Relaxed surfaces of TlIn7P8S32 (I-4)

Miller indices refer to the conventional cell with roughly a = 11.1 Å, c = 18.2 Å. A slab's termination, or an adsorbate's site, needn't be the most stable one. Unless it was free, the lattice is the bulk crystal's, which may come from another functional.

A (100) slab (14 In, 16 P, 64 S and 2 Tl atoms), relaxed in r2SCAN+rVV10 with the first 32 atoms held:
96
Lattice="11.0545 0 0 0 18.1764 0 0 0 25.4434" pbc="T T F"
Tl 0 0 11.332
In 5.527 0 11.332
P 2.763 6.814 11.33
P 8.291 6.814 11.334
In 0 9.088 11.332
In 5.527 9.088 11.332
P 2.778 15.892 11.327
P 8.277 15.892 11.337
S 1.408 5.733 12.4
S 6.936 5.735 12.406
S 1.416 14.823 12.401
S 6.923 14.808 12.405
S 4.453 3.354 12.741
S 9.985 3.354 12.748
S 3.837 7.894 12.683
S 9.365 7.896 12.686
S 9.986 12.443 12.74
S 4.454 12.457 12.727
S 3.837 16.982 12.684
S 9.329 16.952 12.716
S 6.878 1.194 13.022
S 1.354 10.281 13.021
S 6.879 10.282 13.022
S 1.384 1.225 13.058
P 0.005 2.285 14.11
P 5.525 2.275 14.096
In 2.762 4.546 14.094
In 8.289 4.542 14.097
P 0.002 11.363 14.095
P 5.522 11.373 14.081
In 2.765 13.634 14.097
In 8.293 13.63 14.094
S 4.564 3.377 7.138
S 10.115 3.422 7.117
S 4.59 12.462 7.139
S 10.112 12.466 7.14
S 1.464 1.087 7.301
S 6.993 1.087 7.31
S 1.48 10.167 7.313
S 7.006 10.156 7.309
P 0.228 2.165 8.291
P 5.76 2.156 8.315
P 0.245 11.234 8.315
P 5.773 11.224 8.311
In 3.222 3.737 9.14
In 8.758 3.75 9.12
In 3.242 12.811 9.139
In 8.763 12.822 9.136
S 9.746 1.211 9.422
S 4.258 1.188 9.49
S 4.261 10.262 9.481
S 9.79 10.271 9.486
S 0.983 3.342 9.877
S 6.519 3.367 9.87
S 1.002 12.438 9.88
S 6.529 12.419 9.883
S 1.767 16.959 9.919
S 1.716 7.91 9.958
S 7.249 7.911 9.962
S 7.248 16.999 9.963
S 4.166 5.754 10.268
S 9.697 5.757 10.274
S 4.188 14.825 10.278
S 9.688 14.841 10.275
S 9.646 1.206 15.145
S 4.097 10.358 15.135
S 4.123 1.219 15.165
S 9.664 10.292 15.16
S 1.039 3.377 15.481
S 6.576 3.365 15.471
S 7.313 7.827 15.534
S 1.824 7.91 15.519
S 1.04 12.462 15.468
S 6.573 12.458 15.46
S 1.765 16.971 15.547
S 7.29 16.976 15.55
S 9.588 5.744 15.913
S 4.035 14.811 15.942
S 9.559 14.814 15.94
S 4.028 5.635 15.963
In 10.638 8.276 16.278
In 5.053 17.371 16.29
In 10.583 17.375 16.29
Tl 5.207 8.519 16.555
P 2.546 6.65 17.044
P 8.099 6.678 17.127
P 2.523 15.769 17.112
P 8.052 15.772 17.113
S 6.89 5.602 18.148
S 1.251 5.684 18.094
S 1.293 14.696 18.115
S 6.82 14.703 18.118
S 9.268 7.948 18.274
S 3.708 17.004 18.288
S 9.24 17.004 18.288
S 3.658 7.831 18.351

A (112) slab (14 In, 16 P, 64 S and 2 Tl atoms), relaxed in r2SCAN+rVV10 with the first 32 atoms held:
96
Lattice="11.9873 0 0 0 15.6334 0 0 0 26.182" pbc="T T F"
P 6.439 1.955 11.032
In 3.444 3.911 11.03
In 9.439 3.908 11.032
P 0.449 9.769 11.034
P 6.437 9.784 11.019
In 3.443 11.723 11.031
In 9.439 11.725 11.032
P 0.449 1.961 11.05
S 6.141 2.152 13.038
S 0.148 9.969 13.039
S 6.119 10.016 13.013
S 0.154 2.163 13.056
S 3.202 7.572 13.141
S 9.253 7.575 13.126
S 3.204 15.393 13.135
S 9.198 15.396 13.141
S 2.926 4.136 13.438
S 8.941 4.147 13.441
S 5.804 5.618 13.379
S 11.844 5.654 13.401
S 2.944 11.962 13.44
S 8.942 11.965 13.441
S 5.832 13.481 13.397
S 11.827 13.481 13.398
In 0.9 0 13.994
In 6.89 0 13.995
P 3.88 5.849 13.992
P 9.905 5.856 13.993
In 0.897 7.817 13.998
Tl 6.89 7.817 13.995
P 3.893 13.678 13.992
P 9.89 13.681 13.996
S 2.38 4.163 7.082
S 8.375 4.159 7.082
S 8.289 11.894 7.079
S 8.548 15.363 7.116
S 2.674 7.61 7.164
S 8.665 7.608 7.166
S 2.283 11.962 7.19
S 2.711 15.405 7.177
S 11.174 13.233 7.269
S 5.235 13.292 7.345
S 5.315 5.483 7.354
S 11.307 5.481 7.358
P 9.196 13.475 7.726
P 3.314 5.712 7.763
P 9.305 5.71 7.764
P 3.247 13.495 7.865
Tl 0.518 15.077 8.354
In 0.721 7.089 8.571
In 6.71 7.089 8.574
In 6.626 14.878 8.586
S 8.85 13.829 9.831
S 2.9 6.036 9.866
S 8.89 6.032 9.867
S 2.92 13.862 9.929
S 5.759 3.657 10.136
S 11.758 3.66 10.147
S 5.756 11.473 10.112
S 11.76 11.482 10.151
S 5.414 0.269 10.44
S 8.385 1.726 10.449
S 5.439 8.085 10.414
S 11.429 8.085 10.406
S 11.418 0.271 10.474
S 2.39 1.729 10.458
S 2.396 9.538 10.459
S 8.391 9.541 10.464
S 0.644 3.653 15.608
S 6.637 3.653 15.604
S 0.624 11.473 15.595
S 6.638 11.459 15.611
S 3.583 5.986 16.042
S 9.582 5.988 16.04
S 3.578 13.812 16.04
S 9.571 13.81 16.043
S 0.251 0.344 16.405
S 6.247 0.346 16.405
S 0.237 8.164 16.402
S 6.223 8.186 16.489
In 4.475 3.777 16.832
In 10.467 3.78 16.836
In 4.46 11.6 16.818
In 10.467 11.604 16.846
P 1.037 10 16.94
P 1.039 2.181 16.959
P 7.033 2.184 16.957
S 3.04 9.586 17.023
P 7.017 10.024 17.004
S 3.041 1.779 17.099
S 9.035 1.782 17.098
S 9.018 9.632 17.193
S 0.083 2.79 18.661
S 6.076 2.791 18.66
S 0.109 10.609 18.656
S 6.039 10.668 18.683

A (121) slab (21 In, 24 P, 96 S and 3 Tl atoms), relaxed in r2SCAN+rVV10 with the first 56 atoms held:
144
Lattice="11.9873 0 0 3.304 19.4212 0 0 0 28.5409" pbc="T T F"
Tl 0 0 11.799
In 7.646 9.711 11.799
In 13.638 9.713 11.8
In 9.298 19.418 11.8
S 1.487 3.967 11.974
S 7.484 3.96 11.97
S 3.144 13.676 11.973
S 9.136 13.677 11.973
P 5.546 3.496 12.394
P 11.534 3.517 12.402
P 7.197 13.212 12.392
P 13.194 13.21 12.397
S 7.148 7.601 12.987
S 13.12 7.6 12.976
S 8.792 17.311 12.989
S 14.786 17.261 13.012
S 5.245 1.741 13.384
S 11.216 1.784 13.417
S 6.897 11.456 13.381
S 12.895 11.455 13.388
S 4.856 4.969 13.621
S 10.844 4.993 13.624
S 6.509 14.687 13.618
S 12.502 14.683 13.623
In 2.548 4.286 14.184
In 8.541 4.286 14.181
In 4.204 13.996 14.183
In 10.194 13.996 14.184
S 4.011 8.249 14.308
S 10.051 8.244 14.35
S 5.687 17.957 14.362
S 11.681 17.962 14.36
P 2.086 7.782 14.766
P 8.112 7.784 14.773
P 3.753 17.481 14.794
P 9.743 17.496 14.781
S 2.051 2.177 15.373
S 8.041 2.176 15.37
S 3.701 11.891 15.377
S 9.695 11.886 15.37
S 1.799 6.03 15.766
S 7.799 6.032 15.766
S 3.458 15.726 15.786
S 9.445 15.739 15.769
S 7.459 9.269 15.998
S 13.396 9.255 16.001
S 9.055 18.97 16.008
S 15.051 18.966 16.007
Tl 5.097 8.571 16.569
In 11.091 8.568 16.57
In 6.748 18.284 16.57
In 12.743 18.282 16.569
S 4.937 2.826 16.744
S 10.929 2.827 16.743
S 6.584 12.538 16.745
S 12.581 12.532 16.741
S 3.647 4.101 7.447
S 9.642 4.105 7.445
S 5.303 13.798 7.446
S 11.299 13.793 7.447
S 0.625 2.648 7.515
S 6.622 2.645 7.517
S 2.286 12.336 7.53
S 8.277 12.337 7.516
P 1.715 4.15 7.903
P 7.71 4.149 7.902
P 3.371 13.845 7.902
P 9.367 13.838 7.905
S 3.971 7.961 8.192
S 9.966 7.966 8.188
S 5.653 17.655 8.165
S 11.591 17.654 8.175
S 1.153 5.874 8.711
S 7.146 5.873 8.71
S 2.805 15.576 8.693
S 8.806 15.56 8.717
In 4.644 5.633 9.288
In 10.636 5.636 9.288
In 6.298 15.337 9.285
In 12.291 15.334 9.284
S 14.213 18.922 9.529
S 6.594 9.231 9.6
S 12.589 9.235 9.599
S 8.278 18.927 9.586
P 6.326 18.377 9.939
P 12.28 18.376 9.942
P 4.648 8.672 9.968
P 10.641 8.678 9.964
S 4.617 3.36 10.591
S 10.609 3.369 10.597
S 6.269 13.069 10.589
S 12.266 13.066 10.594
S 2.245 0.674 10.768
S 8.187 0.653 10.816
S 3.846 10.369 10.832
S 9.839 10.374 10.828
S 4.452 7.118 11.294
S 10.442 7.124 11.291
S 6.106 16.839 11.28
S 12.105 16.829 11.281
P 8.974 2.429 17.159
P 2.978 2.452 17.16
P 4.621 12.176 17.168
P 10.626 12.155 17.156
S 6.09 16.279 17.844
S 4.398 6.551 17.915
S 10.413 6.596 17.876
S 12.109 16.284 17.86
S 2.891 0.638 18.237
S 8.844 0.646 18.219
S 10.53 10.344 18.23
S 4.534 10.404 18.291
S 2.267 3.873 18.413
S 8.274 3.879 18.403
S 3.905 13.62 18.397
S 9.912 13.576 18.413
In 5.931 3.227 19.039
In 11.906 3.173 19.051
In 7.576 12.854 19.052
In 13.566 12.891 19.056
S 1.465 7.005 19.317
S 7.446 7.005 19.3
S 9.1 16.6 19.383
S 3.14 16.69 19.366
P 7.05 16.465 19.649
P 5.418 6.818 19.673
P 11.419 6.811 19.657
P 13.081 16.514 19.654
In 4.208 18.899 19.735
In 2.552 9.201 19.752
In 8.566 9.176 19.762
Tl 10.044 18.878 19.902
S 5.16 5.027 20.635
S 11.155 5.014 20.604
S 6.743 14.676 20.59
S 12.796 14.721 20.604
S 11.784 1.361 20.669
S 7.45 11.06 20.684
S 13.397 11.075 20.665
S 5.741 1.492 20.752
S 6.359 17.986 20.827
S 12.384 18.017 20.838
S 4.695 8.32 20.858
S 10.692 8.292 20.867

A (112) slab (14 In, 16 P, 64 S and 2 Tl atoms), relaxed in r2SCAN+rVV10 with the first 32 atoms held:
96
Lattice="11.9873 0 0 0 15.6334 0 0 0 26.1685" pbc="T T F"
In 0.9 0 11.036
In 6.89 0 11.036
P 3.88 5.849 11.033
P 9.905 5.856 11.034
In 0.897 7.817 11.04
Tl 6.89 7.817 11.036
P 3.893 13.678 11.033
P 9.89 13.681 11.037
S 3.592 6.059 13.04
S 9.592 6.059 13.038
S 3.593 13.876 13.039
S 9.591 13.882 13.042
S 0.649 3.68 13.126
S 6.65 3.668 13.148
S 0.654 11.489 13.144
S 6.65 11.486 13.147
S 0.397 0.245 13.443
S 6.391 0.237 13.446
S 3.28 1.757 13.402
S 9.277 1.751 13.406
S 0.391 8.057 13.447
S 3.28 9.574 13.403
S 9.273 9.574 13.409
S 6.385 8.058 13.502
P 1.34 1.968 13.986
P 7.34 1.952 14.002
In 4.342 3.908 14
In 10.334 3.906 13.999
P 1.342 9.772 13.999
P 7.339 9.778 14.018
In 4.342 11.725 14
In 10.334 11.727 13.998
S 5.818 8.104 7.048
S 5.816 0.243 7.088
S 11.81 0.255 7.074
S 11.806 8.082 7.08
S 6.108 11.554 7.145
S 0.117 3.702 7.17
S 6.106 3.691 7.165
S 0.129 11.529 7.175
S 2.759 9.39 7.349
S 8.754 9.411 7.349
S 2.756 1.574 7.356
S 8.749 1.567 7.356
P 6.749 9.65 7.734
P 0.755 1.801 7.762
P 6.747 1.794 7.765
P 0.76 9.625 7.764
In 4.152 3.18 8.577
In 10.144 3.178 8.567
In 4.15 11.01 8.551
In 10.158 11.006 8.573
S 6.331 9.998 9.823
S 0.338 2.118 9.866
S 6.338 2.121 9.87
S 0.351 9.942 9.87
S 3.214 7.56 10.145
S 9.273 7.555 10.112
S 3.215 15.384 10.142
S 9.209 15.385 10.148
S 2.861 4.167 10.412
S 8.887 4.173 10.419
S 5.809 5.576 10.437
S 2.886 11.995 10.407
S 8.885 11.993 10.421
S 11.857 5.621 10.466
S 5.841 13.454 10.456
S 11.836 13.453 10.457
S 4.078 7.563 15.606
S 10.077 7.562 15.608
S 4.104 15.381 15.636
S 10.135 15.348 15.655
S 0.996 2.152 16.012
S 1.021 9.896 16.047
S 7.039 2.066 16.052
S 7.032 9.907 16.068
S 3.694 4.253 16.409
S 9.684 4.255 16.407
S 9.72 12.041 16.435
S 3.664 12.052 16.383
In 1.918 7.689 16.838
In 7.915 7.687 16.837
S 6.521 13.419 16.803
In 7.9 15.465 16.784
P 4.516 13.859 16.941
Tl 1.87 15.496 16.851
P 4.477 6.093 16.959
P 10.471 6.093 16.961
P 10.445 13.89 17.038
S 0.486 5.693 17.106
S 6.48 5.692 17.095
S 0.446 13.475 17.33
S 3.523 6.7 18.662
S 9.515 6.698 18.664
S 3.722 14.389 18.713
S 9.407 14.5 18.687

A (100) slab (21 In, 24 P, 96 S and 3 Tl atoms), relaxed in r2SCAN+rVV10 with the first 64 atoms held:
144
Lattice="11.0545 0 0 0 18.1764 0 0 0 30.9706" pbc="T T F"
S 1.408 5.733 12.4
S 6.936 5.735 12.406
S 1.416 14.823 12.401
S 6.923 14.808 12.405
S 4.453 3.354 12.741
S 9.985 3.354 12.748
S 3.837 7.894 12.683
S 9.365 7.896 12.686
S 9.986 12.443 12.74
S 4.454 12.457 12.727
S 3.837 16.982 12.684
S 9.329 16.952 12.716
S 6.878 1.194 13.022
S 1.354 10.281 13.021
S 6.879 10.282 13.022
S 1.384 1.225 13.058
P 0.005 2.285 14.11
P 5.525 2.275 14.096
In 2.762 4.546 14.094
In 8.289 4.542 14.097
P 0.002 11.363 14.095
P 5.522 11.373 14.081
In 2.765 13.634 14.097
In 8.293 13.63 14.094
S 4.143 10.313 15.133
S 4.173 1.193 15.17
S 9.703 1.194 15.169
S 9.703 10.282 15.169
S 6.597 12.442 15.443
S 1.073 3.369 15.464
S 6.596 3.355 15.451
S 1.69 7.894 15.507
S 7.253 7.864 15.475
S 1.074 12.442 15.45
S 1.691 16.982 15.508
S 7.217 16.984 15.505
S 4.111 5.735 15.79
S 9.659 5.719 15.786
S 4.119 14.821 15.791
S 9.646 14.823 15.785
In 0 0 16.859
In 5.527 0 16.859
P 2.749 6.804 16.864
P 8.305 6.804 16.854
In 0 9.088 16.859
Tl 5.527 9.088 16.859
P 2.764 15.902 16.861
P 8.29 15.902 16.857
S 1.395 5.719 17.932
S 6.943 5.735 17.929
S 1.409 14.823 17.933
S 6.935 14.821 17.928
S 3.802 7.864 18.243
S 9.364 7.894 18.211
S 3.838 16.984 18.213
S 9.364 16.982 18.21
S 4.459 3.355 18.267
S 9.981 3.369 18.254
S 4.458 12.442 18.275
S 9.98 12.442 18.268
S 1.352 1.194 18.549
S 6.882 1.193 18.549
S 1.351 10.282 18.55
S 6.912 10.313 18.585
S 4.551 3.407 7.103
S 10.095 3.45 7.074
S 4.579 12.481 7.106
S 10.098 12.488 7.108
S 1.448 1.113 7.253
S 6.972 1.105 7.269
S 1.463 10.184 7.275
S 6.99 10.167 7.269
P 0.21 2.19 8.242
P 5.743 2.177 8.274
P 5.76 11.236 8.273
P 0.229 11.251 8.279
In 3.203 3.756 9.104
In 8.737 3.776 9.078
In 3.227 12.821 9.106
In 8.749 12.841 9.106
S 4.234 1.208 9.443
S 9.722 1.229 9.36
S 4.241 10.271 9.434
S 9.768 10.283 9.44
S 0.963 3.354 9.839
S 6.505 3.371 9.841
S 1.709 7.902 9.943
S 7.237 7.899 9.945
S 0.988 12.44 9.853
S 6.518 12.416 9.856
S 1.768 16.938 9.895
S 7.237 16.992 9.95
S 4.167 5.745 10.257
S 9.698 5.749 10.261
S 4.196 14.806 10.268
S 9.69 14.838 10.261
In 5.505 0.041 11.283
Tl 11.037 0.038 11.254
P 2.763 6.805 11.313
P 8.291 6.805 11.316
In 5.51 9.122 11.284
In 11.035 9.124 11.283
P 2.785 15.875 11.308
P 8.278 15.885 11.323
P 0.005 2.294 19.628
P 5.527 2.262 19.639
P 11.049 11.352 19.637
In 2.802 4.598 19.666
In 8.309 4.581 19.673
P 5.526 11.354 19.654
In 2.77 13.648 19.661
In 8.305 13.664 19.685
S 4.137 1.188 20.699
S 9.635 1.284 20.687
S 4.113 10.273 20.679
S 9.647 10.294 20.699
S 1.072 3.377 21
S 6.576 3.361 21.01
S 1.054 12.439 21.015
S 6.567 12.447 21.028
S 1.778 7.89 21.106
S 7.309 7.887 21.105
S 1.797 16.917 21.086
S 7.368 17.001 21.074
S 4.06 5.745 21.522
S 9.584 5.735 21.515
S 9.579 14.737 21.538
S 4.074 14.837 21.473
In 10.597 8.297 21.849
In 5.127 17.369 21.834
In 5.077 8.3 21.856
Tl 10.749 17.63 22.105
P 8.09 15.755 22.61
P 2.541 6.707 22.683
P 8.069 6.698 22.679
P 2.582 15.774 22.683
S 1.312 5.636 23.689
S 6.84 5.626 23.683
S 1.373 14.696 23.703
S 6.795 14.786 23.655
S 9.252 7.938 23.85
S 3.753 17.043 23.828
S 3.724 7.948 23.853
S 9.204 16.943 23.91
